Relaxed surfaces of Co3Zn4 (P-3m1)

Miller indices refer to the conventional cell with roughly a = 2.5 Å, c = 15.7 Å. A slab's termination, or an adsorbate's site, needn't be the most stable one. Unless it was free, the lattice is the bulk crystal's, which may come from another functional.

A (0001) slab (6 Co and 8 Zn atoms), relaxed in RPBE:
14
Lattice="2.6365 0 0 -1.3183 2.2833 0 0 0 42.7832" pbc="T T F"
Zn 1.318 0.761 6.615
Zn 0 1.522 9.182
Co 1.318 0.761 11.338
Co 0 0 13.299
Co 0 1.522 15.26
Zn 1.318 0.761 17.406
Zn 0 1.522 19.994
Zn 1.318 0.761 22.79
Zn 0 1.522 25.377
Co 1.318 0.761 27.524
Co 0 0 29.484
Co 0 1.522 31.444
Zn 1.318 0.761 33.6
Zn 0 1.522 36.171

A (0001) slab with C added as an adsorbate (1 C, 42 Co and 56 Zn atoms, net moment 0.1 μB), relaxed in RPBE with the first 49 atoms held:
99
Lattice="-1.3183 6.8499 0 -6.5914 2.2833 0 0 0 42.7832" pbc="T T F"
Zn -1.318 0.761 5.365
Zn -5.273 3.044 5.365
Zn -2.637 3.044 5.365
Zn -6.591 5.328 5.365
Zn -3.955 5.328 5.365
Zn -1.318 5.328 5.365
Zn -5.273 7.611 5.365
Zn -2.637 1.522 7.932
Zn -6.591 3.806 7.932
Zn -3.955 3.806 7.932
Zn -1.318 3.806 7.932
Zn -5.273 6.089 7.932
Zn -2.637 6.089 7.932
Zn -6.591 8.372 7.932
Co -1.318 0.761 10.088
Co -5.273 3.044 10.088
Co -2.637 3.044 10.088
Co -6.591 5.328 10.088
Co -3.955 5.328 10.088
Co -1.318 5.328 10.088
Co -5.273 7.611 10.088
Co 0 0 12.049
Co -3.955 2.283 12.049
Co -1.318 2.283 12.049
Co -5.273 4.567 12.049
Co -2.637 4.567 12.049
Co -6.591 6.85 12.049
Co -3.955 6.85 12.049
Co -2.637 1.522 14.01
Co -6.591 3.806 14.01
Co -3.955 3.806 14.01
Co -1.318 3.806 14.01
Co -5.273 6.089 14.01
Co -2.637 6.089 14.01
Co -6.591 8.372 14.01
Zn -1.318 0.761 16.156
Zn -5.273 3.044 16.156
Zn -2.637 3.044 16.156
Zn -6.591 5.328 16.156
Zn -3.955 5.328 16.156
Zn -1.318 5.328 16.156
Zn -5.273 7.611 16.156
Zn -2.637 1.522 18.744
Zn -6.591 3.806 18.744
Zn -3.955 3.806 18.744
Zn -1.318 3.806 18.744
Zn -5.273 6.089 18.744
Zn -2.637 6.089 18.744
Zn -6.591 8.372 18.744
Zn -1.314 0.763 21.436
Zn -5.27 3.047 21.43
Zn -2.633 3.047 21.431
Zn -6.588 5.33 21.442
Zn -3.951 5.33 21.438
Zn -1.314 5.33 21.439
Zn -5.269 7.613 21.434
Zn -2.63 1.526 23.976
Zn -6.586 3.809 23.986
Zn -3.948 3.809 23.979
Zn -1.311 3.811 23.986
Zn -5.265 6.09 23.986
Zn -2.629 6.093 23.979
Zn -6.584 8.375 23.979
Co -1.318 0.769 26.125
Co -5.263 3.05 26.12
Co -2.626 3.046 26.12
Co -6.586 5.331 26.127
Co -3.939 5.327 26.125
Co -1.308 5.341 26.126
Co -5.267 7.612 26.12
Co -6.592 2.317 28.079
Co -3.946 2.284 28.066
Co -1.314 2.291 28.095
Co -5.262 4.572 28.076
Co -2.601 4.558 28.083
Co -3.958 6.839 28.082
Co -6.583 6.854 28.083
Co -2.649 1.51 30.024
Co -3.934 3.807 30.011
Co -2.627 6.08 30.015
Co -6.608 8.396 30.012
Co -6.579 3.842 30.075
Co -1.265 3.808 30.093
Co -5.285 6.066 30.057
Zn -1.317 0.763 32.114
Zn -2.639 3.031 32.125
Zn -5.264 3.069 32.14
Zn -5.314 7.566 32.104
Zn -3.971 5.326 32.157
Zn -1.314 5.338 32.189
Zn -6.636 5.294 32.713
Zn -4.668 1.697 34.461
Zn -2.612 6.307 34.451
Zn -3.665 4.007 34.587
Zn -2.068 1.877 34.676
Zn -5.091 6.219 34.927
C -6.857 5.179 34.965
Zn -6.115 3.414 35.418
Zn -1.191 4.568 35.424

A (0001) slab with C added as an adsorbate (1 C, 42 Co and 56 Zn atoms, net moment 0.1 μB), relaxed in RPBE with the first 49 atoms held:
99
Lattice="-1.3183 6.8499 0 -6.5914 2.2833 0 0 0 42.7832" pbc="T T F"
Zn -1.318 0.761 5.365
Zn -5.273 3.044 5.365
Zn -2.637 3.044 5.365
Zn -6.591 5.328 5.365
Zn -3.955 5.328 5.365
Zn -1.318 5.328 5.365
Zn -5.273 7.611 5.365
Zn -2.637 1.522 7.932
Zn -6.591 3.806 7.932
Zn -3.955 3.806 7.932
Zn -1.318 3.806 7.932
Zn -5.273 6.089 7.932
Zn -2.637 6.089 7.932
Zn -6.591 8.372 7.932
Co -1.318 0.761 10.088
Co -5.273 3.044 10.088
Co -2.637 3.044 10.088
Co -6.591 5.328 10.088
Co -3.955 5.328 10.088
Co -1.318 5.328 10.088
Co -5.273 7.611 10.088
Co 0 0 12.049
Co -3.955 2.283 12.049
Co -1.318 2.283 12.049
Co -5.273 4.567 12.049
Co -2.637 4.567 12.049
Co -6.591 6.85 12.049
Co -3.955 6.85 12.049
Co -2.637 1.522 14.01
Co -6.591 3.806 14.01
Co -3.955 3.806 14.01
Co -1.318 3.806 14.01
Co -5.273 6.089 14.01
Co -2.637 6.089 14.01
Co -6.591 8.372 14.01
Zn -1.318 0.761 16.156
Zn -5.273 3.044 16.156
Zn -2.637 3.044 16.156
Zn -6.591 5.328 16.156
Zn -3.955 5.328 16.156
Zn -1.318 5.328 16.156
Zn -5.273 7.611 16.156
Zn -2.637 1.522 18.744
Zn -6.591 3.806 18.744
Zn -3.955 3.806 18.744
Zn -1.318 3.806 18.744
Zn -5.273 6.089 18.744
Zn -2.637 6.089 18.744
Zn -6.591 8.372 18.744
Zn -1.318 0.761 21.43
Zn -5.273 3.045 21.445
Zn -2.637 3.044 21.445
Zn -6.591 5.327 21.433
Zn -3.955 5.327 21.445
Zn -1.319 5.327 21.433
Zn -5.273 7.612 21.433
Zn -2.636 1.523 23.989
Zn -6.591 3.804 23.989
Zn -3.955 3.806 23.986
Zn -1.318 3.804 23.981
Zn -5.272 6.09 23.981
Zn -2.638 6.089 23.989
Zn -6.593 8.372 23.981
Co -1.318 0.761 26.132
Co -5.271 3.039 26.129
Co -2.633 3.049 26.129
Co -6.589 5.328 26.125
Co -3.961 5.328 26.129
Co -1.319 5.326 26.125
Co -5.274 7.613 26.125
Co -3.934 2.284 28.087
Co -1.313 2.293 28.085
Co -5.283 4.548 28.087
Co -2.647 4.585 28.087
Co -6.591 6.85 28.076
Co -3.966 6.849 28.085
Co -7.903 9.124 28.085
Co -3.955 3.806 30.043
Co -1.332 3.831 30.037
Co -5.288 6.065 30.037
Co -6.563 8.371 30.037
Co -2.603 1.521 30.056
Co -6.609 3.777 30.056
Co -2.652 6.118 30.056
Zn -6.655 5.273 32.14
Zn -1.334 5.41 32.14
Zn -5.194 7.583 32.14
Zn -2.629 3.003 32.179
Zn -5.313 3.058 32.179
Zn -3.923 5.355 32.179
Zn -1.318 0.761 33.305
Zn -1.309 3.724 34.481
Zn -3.955 3.806 34.487
Zn -5.207 6.138 34.481
Zn -6.667 8.405 34.481
C -1.318 0.761 35.495
Zn -3.043 1.676 35.557
Zn -6.255 4.081 35.557
Zn -2.566 5.66 35.557

A (0001) slab with O added as an adsorbate (42 Co, 1 O and 56 Zn atoms), relaxed in RPBE with the first 49 atoms held:
99
Lattice="-1.3183 6.8499 0 -6.5914 2.2833 0 0 0 42.7832" pbc="T T F"
Zn -1.318 0.761 5.365
Zn -5.273 3.044 5.365
Zn -2.637 3.044 5.365
Zn -6.591 5.328 5.365
Zn -3.955 5.328 5.365
Zn -1.318 5.328 5.365
Zn -5.273 7.611 5.365
Zn -2.637 1.522 7.932
Zn -6.591 3.806 7.932
Zn -3.955 3.806 7.932
Zn -1.318 3.806 7.932
Zn -5.273 6.089 7.932
Zn -2.637 6.089 7.932
Zn -6.591 8.372 7.932
Co -1.318 0.761 10.088
Co -5.273 3.044 10.088
Co -2.637 3.044 10.088
Co -6.591 5.328 10.088
Co -3.955 5.328 10.088
Co -1.318 5.328 10.088
Co -5.273 7.611 10.088
Co 0 0 12.049
Co -3.955 2.283 12.049
Co -1.318 2.283 12.049
Co -5.273 4.567 12.049
Co -2.637 4.567 12.049
Co -6.591 6.85 12.049
Co -3.955 6.85 12.049
Co -2.637 1.522 14.01
Co -6.591 3.806 14.01
Co -3.955 3.806 14.01
Co -1.318 3.806 14.01
Co -5.273 6.089 14.01
Co -2.637 6.089 14.01
Co -6.591 8.372 14.01
Zn -1.318 0.761 16.156
Zn -5.273 3.044 16.156
Zn -2.637 3.044 16.156
Zn -6.591 5.328 16.156
Zn -3.955 5.328 16.156
Zn -1.318 5.328 16.156
Zn -5.273 7.611 16.156
Zn -2.637 1.522 18.744
Zn -6.591 3.806 18.744
Zn -3.955 3.806 18.744
Zn -1.318 3.806 18.744
Zn -5.273 6.089 18.744
Zn -2.637 6.089 18.744
Zn -6.591 8.372 18.744
Zn -5.273 3.045 21.441
Zn -2.637 3.044 21.441
Zn -6.592 5.328 21.439
Zn -3.955 5.327 21.441
Zn -1.318 5.328 21.439
Zn -5.273 7.611 21.439
Zn -1.318 0.761 21.487
Zn -2.637 1.522 23.998
Zn -6.591 3.806 23.998
Zn -3.955 3.806 24.001
Zn -1.319 3.807 23.995
Zn -5.275 6.087 23.995
Zn -2.636 6.089 23.998
Zn -6.589 8.372 23.995
Co -1.318 0.761 26.144
Co -5.276 3.043 26.139
Co -2.634 3.042 26.139
Co -6.594 5.327 26.139
Co -3.954 5.331 26.139
Co -1.317 5.33 26.139
Co -5.271 7.609 26.139
Co -3.954 2.283 28.09
Co -1.316 2.283 28.105
Co -5.274 4.566 28.09
Co -2.637 4.568 28.09
Co -6.591 6.85 28.097
Co -1.32 6.848 28.105
Co -3.955 6.852 28.105
Co -3.955 3.806 30.044
Co -2.647 1.541 30.061
Co -6.57 3.805 30.061
Co -1.323 3.815 30.055
Co -5.279 6.08 30.055
Co -2.648 6.07 30.061
Co -6.581 8.371 30.055
Zn -1.318 0.761 32.164
Zn -2.645 3.042 32.23
Zn -5.27 3.053 32.23
Zn -6.619 5.317 32.199
Zn -3.949 5.321 32.23
Zn -1.313 5.357 32.199
Zn -5.25 7.592 32.199
Zn -3.955 3.806 34.646
Zn -1.318 3.798 34.557
Zn -5.267 6.092 34.557
Zn -6.597 8.376 34.557
Zn -2.835 1.599 35.284
Zn -6.425 3.939 35.284
Zn -2.604 5.878 35.284
O -1.318 0.761 36.142

A (0001) slab with O added as an adsorbate (42 Co, 1 O and 56 Zn atoms, net moment 0.1 μB), relaxed in RPBE with the first 49 atoms held:
99
Lattice="-1.3183 6.8499 0 -6.5914 2.2833 0 0 0 42.7832" pbc="T T F"
Zn -1.318 0.761 5.365
Zn -5.273 3.044 5.365
Zn -2.637 3.044 5.365
Zn -6.591 5.328 5.365
Zn -3.955 5.328 5.365
Zn -1.318 5.328 5.365
Zn -5.273 7.611 5.365
Zn -2.637 1.522 7.932
Zn -6.591 3.806 7.932
Zn -3.955 3.806 7.932
Zn -1.318 3.806 7.932
Zn -5.273 6.089 7.932
Zn -2.637 6.089 7.932
Zn -6.591 8.372 7.932
Co -1.318 0.761 10.088
Co -5.273 3.044 10.088
Co -2.637 3.044 10.088
Co -6.591 5.328 10.088
Co -3.955 5.328 10.088
Co -1.318 5.328 10.088
Co -5.273 7.611 10.088
Co 0 0 12.049
Co -3.955 2.283 12.049
Co -1.318 2.283 12.049
Co -5.273 4.567 12.049
Co -2.637 4.567 12.049
Co -6.591 6.85 12.049
Co -3.955 6.85 12.049
Co -2.637 1.522 14.01
Co -6.591 3.806 14.01
Co -3.955 3.806 14.01
Co -1.318 3.806 14.01
Co -5.273 6.089 14.01
Co -2.637 6.089 14.01
Co -6.591 8.372 14.01
Zn -1.318 0.761 16.156
Zn -5.273 3.044 16.156
Zn -2.637 3.044 16.156
Zn -6.591 5.328 16.156
Zn -3.955 5.328 16.156
Zn -1.318 5.328 16.156
Zn -5.273 7.611 16.156
Zn -2.637 1.522 18.744
Zn -6.591 3.806 18.744
Zn -3.955 3.806 18.744
Zn -1.318 3.806 18.744
Zn -5.273 6.089 18.744
Zn -2.637 6.089 18.744
Zn -6.591 8.372 18.744
Zn -1.318 0.761 21.451
Zn -5.273 3.044 21.451
Zn -2.637 3.044 21.482
Zn -6.591 5.328 21.456
Zn -3.955 5.328 21.456
Zn -1.319 5.327 21.451
Zn -5.273 7.611 21.456
Zn -2.636 1.523 24.015
Zn -6.59 3.806 24.015
Zn -3.955 3.805 24.015
Zn -1.319 3.806 24.015
Zn -5.273 6.089 24.012
Zn -2.637 6.09 24.015
Zn -6.592 8.371 24.015
Co -1.315 0.763 26.159
Co -5.273 3.041 26.159
Co -2.637 3.044 26.162
Co -6.591 5.331 26.157
Co -3.957 5.326 26.157
Co -1.322 5.329 26.159
Co -5.271 7.61 26.157
Co 0 0 28.127
Co -3.955 2.28 28.119
Co -1.315 2.285 28.119
Co -5.281 4.559 28.112
Co -2.639 4.568 28.119
Co -3.944 6.847 28.112
Co -6.594 6.861 28.112
Co -5.273 6.089 30.043
Co -2.622 1.516 30.07
Co -6.585 3.809 30.093
Co -3.967 3.796 30.07
Co -1.32 3.821 30.07
Co -2.643 6.093 30.093
Co -6.592 8.365 30.093
Zn -2.637 3.044 32.18
Zn -6.58 5.336 32.185
Zn -3.968 5.333 32.185
Zn -5.271 7.597 32.185
Zn -1.304 0.767 32.294
Zn -5.275 3.029 32.294
Zn -1.331 5.337 32.294
Zn -2.649 1.523 34.591
Zn -3.947 3.816 34.591
Zn -1.313 3.794 34.591
Zn -5.273 6.089 34.676
Zn -6.636 3.994 35.312
Zn -2.777 5.956 35.312
Zn -6.406 8.317 35.312
O 0 0 36.223

A (0001) slab (42 Co and 56 Zn atoms), relaxed in RPBE with the first 49 atoms held:
98
Lattice="-1.3183 6.8499 0 -6.5914 2.2833 0 0 0 42.7832" pbc="T T F"
Zn -1.318 0.761 5.365
Zn -5.273 3.044 5.365
Zn -2.637 3.044 5.365
Zn -6.591 5.328 5.365
Zn -3.955 5.328 5.365
Zn -1.318 5.328 5.365
Zn -5.273 7.611 5.365
Zn -2.637 1.522 7.932
Zn -6.591 3.806 7.932
Zn -3.955 3.806 7.932
Zn -1.318 3.806 7.932
Zn -5.273 6.089 7.932
Zn -2.637 6.089 7.932
Zn -6.591 8.372 7.932
Co -1.318 0.761 10.088
Co -5.273 3.044 10.088
Co -2.637 3.044 10.088
Co -6.591 5.328 10.088
Co -3.955 5.328 10.088
Co -1.318 5.328 10.088
Co -5.273 7.611 10.088
Co 0 0 12.049
Co -3.955 2.283 12.049
Co -1.318 2.283 12.049
Co -5.273 4.567 12.049
Co -2.637 4.567 12.049
Co -6.591 6.85 12.049
Co -3.955 6.85 12.049
Co -2.637 1.522 14.01
Co -6.591 3.806 14.01
Co -3.955 3.806 14.01
Co -1.318 3.806 14.01
Co -5.273 6.089 14.01
Co -2.637 6.089 14.01
Co -6.591 8.372 14.01
Zn -1.318 0.761 16.156
Zn -5.273 3.044 16.156
Zn -2.637 3.044 16.156
Zn -6.591 5.328 16.156
Zn -3.955 5.328 16.156
Zn -1.318 5.328 16.156
Zn -5.273 7.611 16.156
Zn -2.637 1.522 18.744
Zn -6.591 3.806 18.744
Zn -3.955 3.806 18.744
Zn -1.318 3.806 18.744
Zn -5.273 6.089 18.744
Zn -2.637 6.089 18.744
Zn -6.591 8.372 18.744
Zn -1.318 0.761 21.478
Zn -5.273 3.044 21.456
Zn -2.636 3.044 21.456
Zn -6.591 5.328 21.457
Zn -3.955 5.328 21.456
Zn -1.318 5.328 21.457
Zn -5.273 7.611 21.457
Zn -2.637 1.522 24.019
Zn -6.591 3.805 24.019
Zn -3.955 3.806 24.018
Zn -1.318 3.806 24.018
Zn -5.274 6.088 24.018
Zn -2.637 6.089 24.019
Zn -6.591 8.372 24.018
Co -1.318 0.761 26.165
Co -5.273 3.044 26.164
Co -2.636 3.044 26.164
Co -6.592 5.328 26.164
Co -3.955 5.328 26.164
Co -1.318 5.328 26.164
Co -5.273 7.611 26.164
Co 0 0 28.124
Co -3.955 2.283 28.124
Co -1.319 2.284 28.124
Co -5.273 4.567 28.124
Co -2.636 4.566 28.124
Co -6.591 6.85 28.123
Co -3.955 6.85 28.124
Co -2.636 1.523 30.085
Co -6.591 3.805 30.085
Co -3.955 3.806 30.085
Co -1.318 3.806 30.085
Co -5.273 6.089 30.085
Co -2.637 6.089 30.085
Co -6.591 8.372 30.085
Zn -1.318 0.761 32.239
Zn -5.273 3.045 32.238
Zn -2.637 3.044 32.238
Zn -6.591 5.327 32.237
Zn -3.955 5.328 32.238
Zn -1.318 5.328 32.237
Zn -5.273 7.611 32.237
Zn -2.636 1.522 34.766
Zn -6.591 3.805 34.766
Zn -3.955 3.806 34.763
Zn -1.318 3.806 34.762
Zn -5.273 6.089 34.762
Zn -2.637 6.089 34.766
Zn -6.591 8.372 34.762
